Relaxed point defects in ZnSiAs2 (I-42d)

Each is one defect in a periodic cell, named by the atoms that it adds and removes. Nearby atoms may have rearranged, and its site needn't be the most stable one. Unless it was free, the lattice is the bulk crystal's, which may come from another functional.

One As vacancy (As23Si12Zn12, charge -3), relaxed in r2SCAN:
47
Lattice="2.8028 -8.4084 -5.4632 2.8028 8.4084 -5.4632 8.4084 -2.8028 5.4632" pbc="T T T"
Zn 5.594 -2.73 -8.232
Si 8.283 0.08 -8.08
As 4.356 1.39 -6.962
As 4.177 -4.153 -6.848
As 6.991 -1.377 -6.727
Si 5.532 -0.002 -5.463
Zn 2.875 2.76 -5.538
Si 5.5 -5.507 -5.391
Zn 8.433 -2.777 -5.369
Zn 13.938 -2.687 -5.378
Zn 4.279 -7.08 -4.152
As 12.462 -4.177 -4.122
As 9.921 -1.374 -4.054
As 6.902 1.419 -4.105
As 4.263 4.233 -4.122
As 6.933 -4.131 -4.043
As 4.246 -1.377 -4.026
Zn 8.326 -5.6 -2.666
Si 11.227 -2.778 -2.656
Zn 2.754 0.029 -2.665
Zn 8.396 0.03 -2.732
Si 5.569 2.819 -2.733
Si 5.572 -2.791 -2.65
As 4.086 -4.187 -1.49
As 9.739 -9.695 -1.391
As 9.807 1.498 -1.361
As 6.981 4.157 -1.357
As 6.991 -7.106 -1.264
As 9.769 -4.109 -1.319
As 1.311 -1.432 -1.311
As 6.971 -1.401 -1.321
As 4.134 1.574 -1.319
Si 2.806 -2.789 -0.057
Zn 5.542 -5.531 -0.049
Si 8.372 -2.758 0.025
Zn 5.495 0.033 0.046
Si 8.358 2.799 0.013
Si 8.459 -8.329 0.078
Zn 11.134 -5.614 0.099
As 7.046 -4.175 1.375
As 4.004 -1.349 1.402
As 9.727 -1.347 1.375
As 7.013 1.414 1.392
As 9.837 -7.104 1.549
Si 8.438 -5.609 2.693
Zn 5.543 -2.746 2.693
Si 8.382 0.051 2.761

One As vacancy (As23Si12Zn12, charge +1), loosely relaxed in r2SCAN:
47
Lattice="2.8028 -8.4084 -5.4632 2.8028 8.4084 -5.4632 8.4084 -2.8028 5.4632" pbc="T T T"
Zn 5.654 -2.871 -8.105
Zn 5.362 3.004 -8.025
As 7.024 -1.241 -6.909
As 4.233 -4.371 -6.754
As 4.194 1.304 -6.835
Zn 2.853 -2.795 -5.507
Zn 8.414 -2.799 -5.531
Si 5.63 0.006 -5.474
Zn 8.421 2.782 -5.453
Zn 2.814 2.811 -5.446
Si 5.621 5.598 -5.449
Si 5.567 -5.785 -5.3
As 6.916 -4.21 -4.138
As 4.286 -1.391 -4.117
As 9.868 -1.399 -4.131
As 6.936 1.406 -4.085
As 4.292 4.194 -4.082
As 12.548 -4.271 -4.014
Si 5.587 -8.279 -2.879
Zn 8.427 -5.564 -2.757
Si 5.624 -2.796 -2.768
Si 11.198 -2.802 -2.756
Zn 2.855 0.031 -2.735
Zn 8.421 0.009 -2.743
Si 5.602 2.789 -2.707
As 9.807 -9.709 -1.367
As 7.002 -7.041 -1.42
As 4.237 -4.138 -1.376
As 9.827 -4.129 -1.377
As 1.452 -1.467 -1.378
As 7.046 -1.492 -1.395
As 9.829 1.469 -1.369
As 7.027 4.125 -1.369
As 4.219 1.448 -1.311
Zn 11.002 5.402 -0.163
Si 8.379 -8.403 -0.03
Si 8.429 -2.801 -0.008
Zn 5.661 -0.036 -0.031
Si 8.417 2.777 0.003
As 9.715 -6.951 1.293
As 4.135 -1.364 1.346
As 7.065 -4.178 1.352
As 9.762 -1.407 1.37
As 7.083 1.39 1.369
Si 8.393 -5.573 2.728
Zn 5.595 -2.786 2.728
Si 8.44 -0.003 2.726

One As vacancy (As23Si12Zn12, charge -1), loosely relaxed in r2SCAN:
47
Lattice="2.8028 -8.4084 -5.4632 2.8028 8.4084 -5.4632 8.4084 -2.8028 5.4632" pbc="T T T"
Zn 5.55 -2.71 -8.35
Si 8.143 -0.051 -8.308
Zn 5.345 2.921 -8.018
As 4.189 -4.2 -7.005
As 6.965 -1.447 -6.8
As 4.155 1.219 -6.831
Si 5.399 -5.69 -5.64
Si 5.602 -0.076 -5.474
Si 11.169 -0.054 -5.488
Zn 8.358 -2.931 -5.449
Zn 4.03 -7.588 -4.917
As 12.59 -4.04 -4.27
As 6.801 -4.359 -4.166
As 4.233 -1.444 -4.117
As 9.823 -1.448 -4.106
As 6.935 1.37 -4.131
As 4.293 4.206 -4.136
Zn 8.329 -5.68 -2.778
Si 5.587 -2.869 -2.804
Si 11.166 -2.888 -2.801
Si 5.623 2.798 -2.781
Zn 2.795 -0.022 -2.748
Zn 8.394 -0.013 -2.732
As 6.933 -7.193 -1.465
As 4.234 -4.191 -1.383
As 9.735 -4.178 -1.409
As 6.954 -1.505 -1.395
As 4.194 1.503 -1.445
As 9.819 1.477 -1.369
As 7.035 4.104 -1.38
As 1.446 -1.371 -1.206
As 10.029 -9.763 -1.129
Zn 11.206 -5.63 -0.081
Zn 5.67 -5.685 -0.014
Si 2.864 -2.813 0.001
Si 8.38 -2.813 -0.026
Zn 5.523 -0.007 -0.036
Zn 11.206 -0.019 0.006
Si 8.439 2.811 0.023
As 9.695 -6.975 1.33
As 7.042 1.38 1.305
As 7.058 -4.19 1.388
As 4.143 -1.409 1.443
As 9.706 -1.413 1.357
Si 8.342 0.004 2.717
Si 8.431 -5.514 2.818
Zn 5.719 -2.743 2.883

One As vacancy (As23Si12Zn12, charge -2, atomic moments summing to 0.5 μB), loosely relaxed in r2SCAN:
47
Lattice="2.8028 -8.4084 -5.4632 2.8028 8.4084 -5.4632 8.4084 -2.8028 5.4632" pbc="T T T"
Zn 5.613 -2.735 -8.226
Si 8.281 -0.012 -8.073
As 4.358 1.372 -6.97
As 4.166 -4.143 -6.876
As 6.984 -1.405 -6.695
Zn 2.884 2.765 -5.551
Si 5.478 -5.502 -5.459
Zn 13.903 -2.754 -5.442
Si 5.545 0.006 -5.446
Zn 8.42 -2.818 -5.346
Zn 4.326 -7.063 -4.127
As 12.48 -4.171 -4.084
As 9.891 -1.379 -4.05
As 6.915 1.427 -4.089
As 4.261 4.228 -4.117
As 6.886 -4.176 -4.042
As 4.225 -1.373 -4.05
Zn 8.326 -5.602 -2.678
Si 5.558 -2.778 -2.675
Si 11.204 -2.772 -2.656
Zn 8.387 0.033 -2.715
Zn 2.769 0.054 -2.694
Si 5.575 2.83 -2.731
As 4.077 -4.158 -1.485
As 9.771 -9.651 -1.355
As 9.806 1.504 -1.351
As 6.966 -7.105 -1.301
As 9.754 -4.107 -1.315
As 1.36 -1.418 -1.319
As 6.959 -1.413 -1.325
As 4.139 1.573 -1.331
As 6.987 4.16 -1.347
Zn 5.534 -5.531 -0.05
Si 2.812 -2.789 -0.024
Si 8.366 -2.749 0.03
Zn 5.513 0.049 0.032
Si 8.377 2.816 0.012
Si 8.421 -8.32 0.091
Zn 11.123 -5.62 0.09
As 7.043 -4.171 1.38
As 4.058 -1.357 1.415
As 9.734 -1.338 1.362
As 7.024 1.435 1.379
As 9.823 -7.101 1.55
Si 8.422 -5.592 2.718
Zn 5.579 -2.752 2.746
Si 8.391 0.066 2.734

One Zn vacancy (As24Si12Zn11, charge -2), loosely relaxed in r2SCAN:
47
Lattice="2.8028 -8.4084 -5.4632 2.8028 8.4084 -5.4632 8.4084 -2.8028 5.4632" pbc="T T T"
Zn 5.552 -2.73 -8.275
As 4.219 -4.261 -6.867
As 7.003 -1.317 -6.851
As 4.196 1.32 -6.855
Zn 2.81 -2.825 -5.46
Zn 8.419 -2.791 -5.489
Si 5.586 -0.004 -5.477
Zn 2.804 2.79 -5.456
Si 5.568 -5.616 -5.447
As 4.208 -7.151 -4.28
As 12.613 -4.07 -4.251
As 6.938 -4.195 -4.115
As 4.257 -1.397 -4.075
As 9.875 -1.395 -4.098
As 6.924 1.399 -4.099
As 4.283 4.209 -4.098
Si 5.585 -8.366 -2.79
Zn 2.865 -5.694 -2.831
Si 11.224 -2.852 -2.783
Zn 8.398 -5.603 -2.729
Si 5.603 -2.819 -2.74
Zn 8.405 0.002 -2.726
Si 5.602 2.804 -2.73
Zn 2.73 -0.054 -2.642
As 7.002 -7.087 -1.368
As 4.207 -4.172 -1.39
As 9.809 -4.132 -1.359
As 7.004 -1.488 -1.357
As 4.188 1.486 -1.362
As 9.804 1.474 -1.358
As 7.034 4.124 -1.372
As 9.941 -9.794 -1.21
As 1.295 -1.43 -1.199
Si 8.43 -8.432 -0.036
Zn 5.628 -5.6 0.015
Si 2.805 -2.803 -0.032
Si 8.414 -2.808 0.019
Zn 5.586 -0.001 0.008
Si 8.435 2.826 0.039
As 9.74 -7.024 1.371
As 7.101 -4.216 1.399
As 4.151 -1.424 1.393
As 9.735 -1.398 1.397
As 7.074 1.403 1.362
Si 8.469 -5.605 2.777
Zn 5.693 -2.743 2.805
Si 8.355 -0.014 2.766

One Zn vacancy (As24Si12Zn11, charge -1, atomic moments summing to 0.6 μB), loosely relaxed in r2SCAN:
47
Lattice="2.8028 -8.4084 -5.4632 2.8028 8.4084 -5.4632 8.4084 -2.8028 5.4632" pbc="T T T"
Zn 5.566 -2.718 -8.281
As 4.229 -4.244 -6.872
As 4.204 1.323 -6.855
As 6.993 -1.314 -6.845
Zn 2.809 -2.827 -5.461
Zn 8.413 -2.796 -5.486
Si 5.579 -0.003 -5.459
Si 11.223 -0.017 -5.462
Si 5.578 -5.61 -5.445
As 4.211 -7.159 -4.305
As 12.62 -4.044 -4.279
As 6.936 -4.191 -4.111
As 4.25 -1.407 -4.074
As 9.871 -1.408 -4.095
As 6.929 1.401 -4.102
As 4.277 4.202 -4.105
Si 5.577 -8.365 -2.767
Zn 2.865 -5.702 -2.829
Si 11.23 -2.852 -2.767
Zn 8.401 -5.599 -2.73
Si 5.6 -2.818 -2.729
Zn 8.395 -0.002 -2.727
Si 5.601 2.799 -2.726
Zn 2.734 -0.049 -2.649
As 7.013 -7.079 -1.369
As 4.203 -4.18 -1.394
As 9.812 -4.141 -1.362
As 7.005 -1.487 -1.357
As 4.189 1.481 -1.365
As 9.801 1.465 -1.369
As 7.022 4.122 -1.368
As 9.892 -9.785 -1.247
As 1.309 -1.424 -1.211
Zn 5.625 -5.6 0.022
Si 2.807 -2.808 -0.01
Si 8.418 -2.808 0.016
Zn 5.594 0.003 0.009
Zn 11.21 -0.011 -0.002
Si 8.444 2.82 0.041
As 9.751 -7.02 1.379
As 7.103 -4.218 1.391
As 4.154 -1.409 1.393
As 9.742 -1.399 1.388
As 7.075 1.403 1.366
Si 8.461 -5.605 2.784
Zn 5.677 -2.778 2.797
Si 8.381 -0.013 2.772

One Si vacancy (As24Si11Zn12, charge -4), relaxed in r2SCAN:
47
Lattice="2.8028 -8.4084 -5.4632 2.8028 8.4084 -5.4632 8.4084 -2.8028 5.4632" pbc="T T T"
Zn 5.616 -0.009 -10.869
Si 8.408 -0.133 -8.174
Zn 5.746 -2.695 -8.134
Zn 5.473 2.693 -8.091
As 4.233 -4.247 -6.833
As 6.915 -1.113 -6.745
As 4.255 1.15 -6.692
Zn 8.277 -2.702 -5.571
Zn 2.884 2.76 -5.558
Si 5.606 -5.635 -5.473
Si 11.172 -0.001 -5.468
Si 5.626 5.557 -5.479
Zn 2.871 -2.736 -5.352
Zn 8.331 2.683 -5.32
As 4.469 -1.339 -4.216
As 6.72 1.288 -4.205
As 6.902 -4.194 -4.104
As 9.799 -1.384 -4.139
As 4.289 4.201 -4.08
As 4.307 -7.023 -4.049
As 12.5 -4.167 -4.029
Si 5.472 -2.817 -2.767
Zn 2.914 -0.119 -2.831
Zn 8.317 0.127 -2.835
Si 5.725 2.786 -2.781
Zn 8.39 -5.585 -2.731
Si 11.204 -2.64 -2.693
Si 11.222 2.792 -2.72
Zn 8.404 5.593 -2.731
As 9.823 -9.732 -1.359
As 6.991 -7.085 -1.384
As 9.835 -4.123 -1.38
As 1.422 -1.463 -1.356
As 7.012 -1.513 -1.435
As 4.22 1.494 -1.417
As 9.798 1.48 -1.35
As 4.204 -4.231 -1.334
As 6.98 4.184 -1.31
Zn 5.646 0.002 -0.084
Si 8.406 -2.806 -0.031
Si 8.424 2.857 0.001
As 4.191 -1.407 1.293
As 9.735 -7.018 1.359
As 7.092 -4.225 1.361
As 9.762 -1.414 1.356
As 7.096 1.411 1.357
Si 8.448 -0.002 2.726

One Si vacancy (As24Si11Zn12, charge -3, atomic moments summing to 0.6 μB), relaxed in r2SCAN:
47
Lattice="2.8028 -8.4084 -5.4632 2.8028 8.4084 -5.4632 8.4084 -2.8028 5.4632" pbc="T T T"
Zn 5.617 -0.003 -10.886
Zn 5.685 -2.736 -8.157
Si 8.401 -0.084 -8.193
Zn 5.55 2.729 -8.147
As 4.213 -4.245 -6.822
As 6.879 -1.14 -6.799
As 4.3 1.184 -6.774
Si 5.623 -5.616 -5.49
Zn 8.273 -2.701 -5.517
Si 11.181 -0.001 -5.471
Zn 2.889 2.745 -5.497
Si 5.618 5.563 -5.478
Zn 2.864 -2.738 -5.327
Zn 8.341 2.698 -5.303
As 4.468 -1.329 -4.223
As 6.725 1.302 -4.207
As 4.315 -7.007 -4.09
As 6.898 -4.184 -4.091
As 12.512 -4.193 -4.068
As 9.815 -1.37 -4.115
As 4.3 4.194 -4.071
Si 5.47 -2.799 -2.761
Zn 2.917 -0.124 -2.822
Zn 8.3 0.116 -2.817
Si 5.725 2.781 -2.767
Zn 8.392 -5.588 -2.729
Si 11.213 -2.713 -2.718
Si 11.22 2.79 -2.708
Zn 8.408 5.599 -2.731
As 9.824 -9.732 -1.366
As 6.984 -7.073 -1.371
As 9.831 -4.133 -1.368
As 1.421 -1.463 -1.356
As 7.003 -1.511 -1.419
As 4.222 1.492 -1.415
As 9.801 1.452 -1.353
As 4.216 -4.216 -1.325
As 6.979 4.196 -1.315
Zn 5.629 0.002 -0.064
Si 8.406 -2.804 -0.024
Si 8.408 2.833 -0.004
As 4.172 -1.41 1.314
As 9.726 -7.016 1.366
As 7.096 -4.222 1.369
As 9.765 -1.427 1.368
As 7.087 1.404 1.362
Si 8.447 0.001 2.725

One interstitial As atom (As25Si12Zn12, charge +1), loosely relaxed in r2SCAN:
49
Lattice="2.8028 -8.4084 -5.4632 2.8028 8.4084 -5.4632 8.4084 -2.8028 5.4632" pbc="T T T"
Zn 6.595 -2.778 -8.185
As 4.198 1.367 -6.81
As 7.245 -1.154 -6.71
As 3.736 -4.448 -6.579
Si 5.566 -5.6 -5.511
Zn 8.505 -2.849 -5.456
Si 5.593 0.016 -5.488
Si 11.193 -0.035 -5.471
Zn 2.83 8.306 -5.437
As 4.598 4.076 -4.335
As 6.941 -4.193 -4.193
As 4.273 -7.028 -4.124
As 12.352 -4.188 -4.084
As 4.274 -1.379 -4.131
As 9.875 -1.411 -4.071
As 7.012 1.32 -4.131
As 1.71 4.796 -3.232
Si 5.705 -8.342 -2.788
Zn 2.806 -5.608 -2.759
Zn 8.399 -5.557 -2.778
Si 5.642 -2.795 -2.831
Zn 2.733 -0.015 -2.779
Si 5.682 2.706 -2.812
Zn 8.327 5.53 -2.786
Zn 8.426 -0.033 -2.71
Si 11.145 2.779 -2.732
Si 11.159 -2.751 -2.647
As 4.297 -4.148 -1.489
As 4.12 1.512 -1.484
As 7.086 -7.048 -1.398
As 9.72 -4.081 -1.364
As 1.405 -1.526 -1.396
As 6.96 -1.455 -1.401
As 6.96 4.073 -1.432
As 9.678 -9.925 -1.318
As 9.767 1.477 -1.339
Si 2.963 -2.793 -0.156
Zn 5.512 0.037 -0.114
Zn 5.614 -5.635 -0.05
Si 8.318 -2.778 -0.003
Zn 11.158 0.042 0.048
Si 8.281 2.754 -0.019
Zn 11.023 -5.449 0.131
As 7.036 -4.23 1.346
As 4.173 -1.392 1.311
As 6.931 1.357 1.338
As 9.683 -7.027 1.4
As 9.662 -1.4 1.365
Si 8.18 -0.14 2.737

One interstitial As atom (As25Si12Zn12, charge +3), loosely relaxed in r2SCAN:
49
Lattice="2.8028 -8.4084 -5.4632 2.8028 8.4084 -5.4632 8.4084 -2.8028 5.4632" pbc="T T T"
Zn 5.727 -2.56 -8.029
As 4.327 1.236 -6.922
As 4.127 -4.306 -6.78
As 7.143 -1.249 -6.724
Zn 2.9 2.546 -5.616
Si 11.175 0.002 -5.458
Si 5.62 -5.61 -5.439
Zn 8.448 -2.834 -5.383
Si 5.644 0.002 -5.411
As 12.499 -4.168 -4.156
As 4.343 4.142 -4.165
As 4.26 -6.987 -4.098
As 6.924 -4.193 -4.083
As 4.276 -1.394 -4.109
As 9.891 -1.403 -4.061
As 6.96 1.442 -4.074
Si 5.629 -8.362 -2.757
Zn 2.82 -5.552 -2.767
Zn 8.37 5.591 -2.781
Zn 8.382 -5.589 -2.728
Si 5.578 -2.804 -2.739
Si 11.179 -2.818 -2.702
Zn 2.855 0 -2.733
Zn 8.378 -0.043 -2.714
Si 5.599 2.736 -2.667
As 7.009 -7.059 -1.367
As 4.183 -4.127 -1.363
As 9.775 -4.131 -1.365
As 6.967 -1.474 -1.373
As 1.385 -1.437 -1.418
As 9.819 1.482 -1.401
As 6.958 4.168 -1.395
As 9.713 -9.808 -1.323
As 4.181 1.458 -1.331
Si 2.795 -2.725 -0.079
Si 8.326 2.817 -0.064
Zn 5.602 -5.584 -0.019
Zn 11.161 -5.528 0.03
Si 8.353 -2.813 -0.043
Zn 0.043 0.027 -0.021
Zn 5.585 -0.036 0.002
As 9.741 -7.017 1.338
As 7.058 -4.201 1.357
As 9.683 -1.456 1.411
As 4.1 -1.404 1.365
As 7.024 1.403 1.362
As 10.205 1.413 1.411
Si 8.437 -5.587 2.67
Si 8.281 -0.066 2.784

One interstitial As atom (As25Si12Zn12, charge -1), loosely relaxed in r2SCAN:
49
Lattice="2.8028 -8.4084 -5.4632 2.8028 8.4084 -5.4632 8.4084 -2.8028 5.4632" pbc="T T T"
Zn 5.545 -2.523 -8.426
Si 8.436 -0.168 -8.143
As 4.205 1.362 -6.878
As 6.955 -1.418 -6.791
As 3.735 -4.696 -5.815
Zn 8.44 -2.842 -5.475
Si 5.617 0.051 -5.494
Zn 2.892 -2.555 -5.301
Si 5.718 -5.631 -5.19
As 12.473 -4.014 -4.292
As 4.311 4.287 -4.228
As 9.866 -1.357 -4.139
As 6.934 1.455 -4.127
As 4.372 -7.137 -3.98
As 7.091 -4.196 -3.982
As 4.341 -1.22 -3.994
Zn 2.832 -5.618 -2.802
Si 5.656 -2.772 -2.793
Si 11.195 -2.762 -2.799
Zn 8.392 0.038 -2.77
Zn 2.687 0.13 -2.759
Si 5.546 2.849 -2.808
Zn 8.453 -5.713 -2.678
Si 11.147 2.803 -2.747
As 1.888 3.726 -2.529
As 9.856 -9.683 -1.511
As 4.25 -4.118 -1.471
As 6.995 4.181 -1.486
As 7.006 -7.158 -1.365
As 9.91 -4.225 -1.447
As 1.406 -1.475 -1.438
As 7.034 -1.497 -1.41
As 9.754 1.511 -1.364
As 4.126 1.552 -1.401
Si 8.41 -2.948 -0.167
Zn 5.529 0.003 -0.176
Zn 5.601 -5.617 -0.067
Si 2.869 -2.793 -0.125
Zn 0.094 0.119 -0.122
Si 8.333 2.867 -0.075
Si 8.467 -8.408 -0.033
Zn 11.19 0.022 -0.03
As 9.65 -1.504 1.132
As 6.926 1.438 1.17
As 7.064 -4.237 1.287
As 4.17 -1.416 1.285
As 9.711 -6.959 1.39
Si 8.307 -0.011 2.332
Zn 5.646 -2.778 2.639

One interstitial As atom (As25Si12Zn12, charge -3), loosely relaxed in r2SCAN:
49
Lattice="2.8028 -8.4084 -5.4632 2.8028 8.4084 -5.4632 8.4084 -2.8028 5.4632" pbc="T T T"
Zn 5.589 -2.845 -8.177
Si 8.359 0.062 -8.158
As 4.286 1.294 -6.884
As 4.309 -4.378 -6.817
As 6.977 -1.33 -6.824
As 8.287 -4.91 -5.905
Si 5.973 -5.621 -5.584
Zn 2.859 -2.93 -5.535
Si 5.588 -0.049 -5.472
Zn 2.896 -8.368 -5.423
Zn 2.911 2.657 -5.437
Zn 8.395 2.812 -5.386
Si 5.502 5.551 -5.327
Zn 8.166 -2.662 -5.201
As 4.199 -1.442 -4.16
As 4.387 -6.909 -4.139
As 12.62 -4.221 -4.148
As 9.914 -1.413 -4.092
As 6.893 1.349 -4.093
As 4.243 4.094 -3.994
As 6.612 -4.019 -3.762
Zn 2.552 -0.244 -2.884
Si 11.286 -2.839 -2.787
Zn 2.884 -5.556 -2.75
Zn 8.337 -5.421 -2.744
Zn 8.396 -0.02 -2.722
Si 11.118 2.723 -2.684
Si 5.526 2.647 -2.591
Si 5.442 -2.578 -2.492
As 7.829 3.682 -2.094
As 3.993 1.065 -1.597
As 9.906 -4.115 -1.38
As 9.885 -9.674 -1.303
As 7.018 -7.032 -1.347
As 1.32 -1.589 -1.316
As 9.899 1.282 -1.286
As 4.14 -4.068 -1.225
As 6.997 -1.376 -1.228
Si 8.425 -2.853 -0.055
Si 8.496 2.773 -0.09
Si 8.417 -8.381 0.017
Zn 5.53 0.096 0.037
As 9.699 -1.443 1.332
As 9.741 -6.99 1.386
As 7.062 -4.169 1.431
As 4.044 -1.337 1.408
As 7.049 1.503 1.388
Si 8.44 0.025 2.702
Zn 5.587 -2.525 2.807

One interstitial As atom (As25Si12Zn12, charge +2, atomic moments summing to 0.6 μB), loosely relaxed in r2SCAN:
49
Lattice="2.8028 -8.4084 -5.4632 2.8028 8.4084 -5.4632 8.4084 -2.8028 5.4632" pbc="T T T"
Zn 5.303 -2.136 -7.856
As 4.271 1.275 -6.922
As 4.161 -4.37 -6.829
As 7.112 -1.237 -6.711
Zn 8.388 2.785 -5.491
Si 5.656 -5.631 -5.449
Zn 8.459 -2.826 -5.408
Si 5.625 0.044 -5.4
As 4.529 3.822 -4.377
As 12.376 -4.008 -4.174
As 4.262 -6.982 -4.11
As 6.947 -4.193 -4.103
As 4.279 -1.391 -4.105
As 9.825 -1.308 -4.085
As 6.969 1.423 -4.05
As 2.234 4.348 -3.831
Si 5.613 -8.366 -2.757
Zn 2.81 -5.553 -2.768
Zn 8.408 -5.61 -2.759
Si 5.604 -2.805 -2.754
Si 11.1 -2.718 -2.734
Zn 2.797 -0.035 -2.725
Zn 8.368 0.001 -2.678
Zn 8.383 5.573 -2.74
Si 5.651 2.726 -2.63
As 9.747 -9.773 -1.363
As 7.013 -7.051 -1.391
As 4.207 -4.124 -1.385
As 9.776 -4.127 -1.393
As 1.374 -1.482 -1.368
As 6.984 -1.497 -1.358
As 4.189 1.421 -1.351
As 9.845 1.477 -1.376
As 7.01 4.126 -1.339
Zn 11.079 -0.32 -0.198
Si 8.387 -8.388 -0.024
Zn 11.206 -5.524 -0.024
Si 8.326 -2.884 -0.017
Si 2.817 -2.773 -0.044
Zn 5.581 -0.056 0.016
Zn 0.023 0.042 -0.03
Si 8.395 2.773 -0.004
As 9.763 -6.997 1.307
As 7.054 1.377 1.349
As 7.02 -4.255 1.367
As 9.663 -1.535 1.366
As 4.102 -1.424 1.399
Si 8.426 -5.613 2.678
Si 8.325 -0.083 2.696

One interstitial As atom (As25Si12Zn12, charge -2, atomic moments summing to 0.4 μB), loosely relaxed in r2SCAN:
49
Lattice="2.8028 -8.4084 -5.4632 2.8028 8.4084 -5.4632 8.4084 -2.8028 5.4632" pbc="T T T"
Zn 5.588 -2.826 -8.184
Si 8.372 0.053 -8.165
As 4.237 1.283 -6.862
As 4.284 -4.332 -6.82
As 6.945 -1.293 -6.835
As 8.502 -4.76 -6.033
Si 5.85 -5.606 -5.54
Zn 2.842 -2.893 -5.506
Si 5.565 -0.033 -5.457
Zn 2.872 -8.369 -5.411
Zn 2.883 2.665 -5.443
Zn 8.385 2.801 -5.365
Si 5.522 5.557 -5.351
Zn 8.175 -2.574 -5.243
As 4.349 -6.923 -4.111
As 12.592 -4.205 -4.122
As 4.217 -1.452 -4.12
As 9.895 -1.378 -4.074
As 6.852 1.38 -4.063
As 4.209 4.127 -4.037
As 6.745 -4.093 -3.833
Si 11.238 -2.835 -2.774
Zn 2.584 -0.231 -2.829
Zn 2.847 -5.597 -2.716
Zn 8.391 -5.527 -2.728
Zn 8.36 0.005 -2.709
Si 11.158 2.714 -2.696
Si 5.403 2.648 -2.624
Si 5.469 -2.699 -2.548
As 7.779 3.73 -2.036
As 3.981 1.112 -1.494
As 9.87 -4.134 -1.37
As 9.888 -9.668 -1.303
As 7.005 -7.044 -1.335
As 1.315 -1.58 -1.306
As 6.982 -1.432 -1.27
As 9.896 1.287 -1.305
As 4.14 -4.114 -1.235
Si 8.525 2.773 -0.089
Si 8.412 -8.387 0.018
Si 8.434 -2.832 -0.045
Zn 5.554 0.049 0.037
As 9.756 -7.011 1.383
As 7.116 -4.185 1.389
As 4.064 -1.365 1.415
As 9.714 -1.443 1.36
As 7.08 1.473 1.354
Zn 5.702 -2.553 2.732
Si 8.44 0.029 2.711

One interstitial Zn atom (As24Si12Zn13, charge +2), relaxed in r2SCAN:
49
Lattice="2.8028 -8.4084 -5.4632 2.8028 8.4084 -5.4632 8.4084 -2.8028 5.4632" pbc="T T T"
Zn 5.62 -0.015 -10.901
Zn 5.602 -2.807 -8.201
Zn 5.594 2.813 -8.194
As 6.996 -1.331 -6.856
As 4.169 -4.237 -6.835
As 4.218 1.309 -6.844
Si 5.498 -5.58 -5.462
Zn 8.396 -2.74 -5.471
Si 5.611 -0.011 -5.482
Zn 2.834 2.767 -5.475
Si 11.206 0.014 -5.449
Zn 8.413 -5.6 -5.349
As 4.252 -7.012 -4.08
As 6.845 -4.154 -4.086
As 12.559 -4.197 -4.081
As 4.29 -1.414 -4.112
As 9.881 -1.405 -4.101
As 6.957 1.385 -4.135
As 4.256 4.217 -4.121
Zn 2.74 -0.11 -2.79
Zn 8.419 0.008 -2.757
Si 5.606 2.796 -2.846
Si 5.6 -8.398 -2.733
Zn 8.416 -5.6 -2.674
Si 11.207 -2.805 -2.741
Si 5.561 -2.744 -2.652
As 7.01 -7.083 -1.368
As 9.801 -4.108 -1.359
As 7.037 -1.451 -1.366
As 9.857 1.429 -1.39
As 4.154 1.497 -1.405
As 7.06 4.103 -1.411
As 9.81 -9.746 -1.309
As 4.196 -4.141 -1.349
As 1.385 -1.485 -1.348
Zn 5.626 -5.595 -0.005
Zn 11.176 -5.594 0.012
Si 2.797 -2.805 -0.008
Si 8.396 -2.797 0.02
Zn 5.62 -0.046 0.013
Si 8.528 2.773 -0.019
As 9.742 -7 1.373
As 7.071 -4.208 1.377
As 4.111 -1.387 1.365
As 9.753 -1.397 1.373
As 7.182 1.36 1.372
Si 8.415 -5.611 2.725
Zn 5.677 -2.691 2.664
Si 8.441 -0.07 2.807

One interstitial Zn atom (As24Si12Zn13, charge +1, atomic moments summing to 0.5 μB), relaxed in r2SCAN:
49
Lattice="2.8028 -8.4084 -5.4632 2.8028 8.4084 -5.4632 8.4084 -2.8028 5.4632" pbc="T T T"
Zn 5.62 -0.02 -10.896
Zn 5.591 -2.824 -8.187
Si 8.399 0.006 -8.184
As 4.193 -4.272 -6.806
As 6.994 -1.343 -6.84
As 4.213 1.315 -6.849
Zn 8.415 -2.772 -5.475
Si 5.6 -0.009 -5.483
Zn 2.822 2.777 -5.487
Si 5.591 5.61 -5.458
Si 5.552 -5.584 -5.434
Zn 8.431 -5.586 -5.352
As 4.261 -7.01 -4.074
As 12.553 -4.21 -4.081
As 4.258 -1.39 -4.114
As 9.883 -1.404 -4.102
As 6.956 1.387 -4.143
As 4.245 4.212 -4.12
As 6.872 -4.151 -4.024
Zn 2.742 -0.076 -2.792
Si 5.609 2.797 -2.842
Zn 2.794 -5.593 -2.73
Zn 8.424 -5.606 -2.677
Si 11.207 -2.809 -2.746
Si 5.518 -2.724 -2.673
Zn 8.403 -0.004 -2.745
As 7.084 4.138 -1.462
As 7.012 -7.084 -1.36
As 9.81 -4.114 -1.363
As 1.391 -1.479 -1.357
As 7.002 -1.449 -1.358
As 9.83 1.443 -1.384
As 4.152 1.481 -1.428
As 9.822 -9.762 -1.322
As 4.179 -4.121 -1.343
Si 8.412 -8.406 0.003
Zn 5.618 -5.587 -0.014
Zn 11.186 -5.604 0.004
Si 8.408 -2.795 -0.008
Zn 5.611 -0.007 0.017
Si 8.475 2.776 -0.005
As 9.738 -7.003 1.372
As 7.091 -4.206 1.351
As 4.108 -1.372 1.365
As 9.769 -1.416 1.355
As 7.163 1.354 1.433
Zn 5.685 -2.703 2.633
Si 8.41 -5.608 2.725
Si 8.488 -0.099 2.799
